Relaxed crystal structures

La3Ni3Sb4 (I-43d), relaxed in r2SCAN:
{"group": "I-43d", "cell": {"a": 9.771}, "sites": [["La", "12a", 0.375, 0, 0.25], ["Ni", "12b", 0.875, 0, 0.25], ["Sb", "16c", 0.0735, 0.0735, 0.0735]]}

Nd3Ni3Bi4 (I-43d), relaxed in r2SCAN:
{"group": "I-43d", "cell": {"a": 9.833}, "sites": [["Nd", "12a", 0.375, 0, 0.25], ["Ni", "12b", 0.875, 0, 0.25], ["Bi", "16c", 0.0741, 0.0741, 0.0741]]}

Th3Ni3As4 (I-43d), relaxed in r2SCAN:
{"group": "I-43d", "cell": {"a": 9.189}, "sites": [["Th", "12a", 0.375, 0, 0.25], ["Ni", "12b", 0.875, 0, 0.25], ["As", "16c", 0.0789, 0.0789, 0.0789]]}

U3Ni3Bi4 (I-43d), relaxed in r2SCAN:
{"group": "I-43d", "cell": {"a": 9.649}, "sites": [["U", "12a", 0.375, 0, 0.25], ["Ni", "12b", 0.875, 0, 0.25], ["Bi", "16c", 0.0821, 0.0821, 0.0821]]}

La3Ni3Sn4 (I-43d), relaxed in r2SCAN:
{"group": "I-43d", "cell": {"a": 9.793}, "sites": [["La", "12a", 0.375, 0, 0.25], ["Ni", "12b", 0.875, 0, 0.25], ["Sn", "16c", 0.0736, 0.0736, 0.0736]]}

Th3Ni3Ge4 (I-43d), relaxed in r2SCAN:
{"group": "I-43d", "cell": {"a": 9.253}, "sites": [["Th", "12a", 0.375, 0, 0.25], ["Ni", "12b", 0.875, 0, 0.25], ["Ge", "16c", 0.0739, 0.0739, 0.0739]]}
